Relaxed structures: P63/mmc TaS2(0001) on Fm-3m BaSe(100)

12 cells of TaS2(0001) on 5 of BaSe(100), with [11-20] along [001]; the film is strained by −0.5% and −4.3% in the plane and +2.2% along its normal. The learned potential PET-MAD placed the film on the substrate, for up to three pairs of terminations. DFT then relaxed up to 6 Å on each side of the interface, with the rest of the substrate held and the rest of the film rigid, and the same atoms of each slab alone.

The strained slab of P63/mmc TaS2(0001) alone (48 S and 24 Ta atoms), relaxed in r2SCAN+rVV10:
72
Lattice="4.6734 4.6734 0 -14.0203 9.3468 0 0 0 22.4" pbc="T T F"
S 2.158 2.4 6.554
S -0.958 3.179 6.555
S -4.074 3.957 6.554
S 4.494 4.737 6.555
S 1.379 5.515 6.554
S -1.737 6.294 6.555
S -4.852 7.073 6.554
S -7.968 7.852 6.555
S -11.084 8.631 6.554
S -2.516 9.41 6.555
S -5.631 10.189 6.554
S -8.747 10.967 6.554
Ta 0.353 1.872 8.137
Ta -2.764 2.651 8.137
Ta 2.689 4.208 8.137
Ta -0.426 4.987 8.137
Ta -3.543 5.766 8.137
Ta -6.657 6.545 8.136
Ta -9.774 7.324 8.137
Ta -1.204 8.103 8.137
Ta -4.321 8.882 8.136
Ta -7.436 9.661 8.136
Ta -10.552 10.44 8.136
Ta -8.215 12.776 8.136
S 2.16 2.399 9.711
S -0.956 3.178 9.711
S -4.072 3.957 9.712
S 4.496 4.736 9.711
S 1.381 5.515 9.712
S -1.735 6.294 9.711
S -4.851 7.073 9.712
S -7.966 7.851 9.711
S -11.082 8.63 9.711
S -2.514 9.409 9.711
S -5.629 10.188 9.712
S -8.745 10.967 9.711
S -1.492 1.381 12.689
S 0.845 3.717 12.689
S -2.271 4.496 12.689
S -5.387 5.275 12.689
S -8.502 6.054 12.689
S 0.066 6.833 12.689
S -3.05 7.612 12.689
S -6.165 8.391 12.689
S -9.281 9.169 12.689
S -12.397 9.948 12.689
S -6.944 11.506 12.689
S -10.06 12.285 12.689
Ta 0.313 1.907 14.262
Ta -2.802 2.686 14.262
Ta 2.65 4.244 14.262
Ta -0.466 5.023 14.262
Ta -3.581 5.802 14.262
Ta -6.697 6.581 14.262
Ta -9.813 7.36 14.262
Ta -1.245 8.139 14.262
Ta -4.36 8.918 14.262
Ta -7.476 9.697 14.262
Ta -10.591 10.476 14.262
Ta -8.255 12.812 14.262
S -1.496 1.378 15.846
S 0.841 3.715 15.846
S -2.275 4.494 15.846
S -5.39 5.273 15.846
S -8.506 6.052 15.846
S 0.062 6.831 15.846
S -3.054 7.61 15.846
S -6.169 8.389 15.846
S -9.285 9.168 15.846
S -12.4 9.946 15.846
S -6.948 11.504 15.846
S -10.064 12.283 15.846
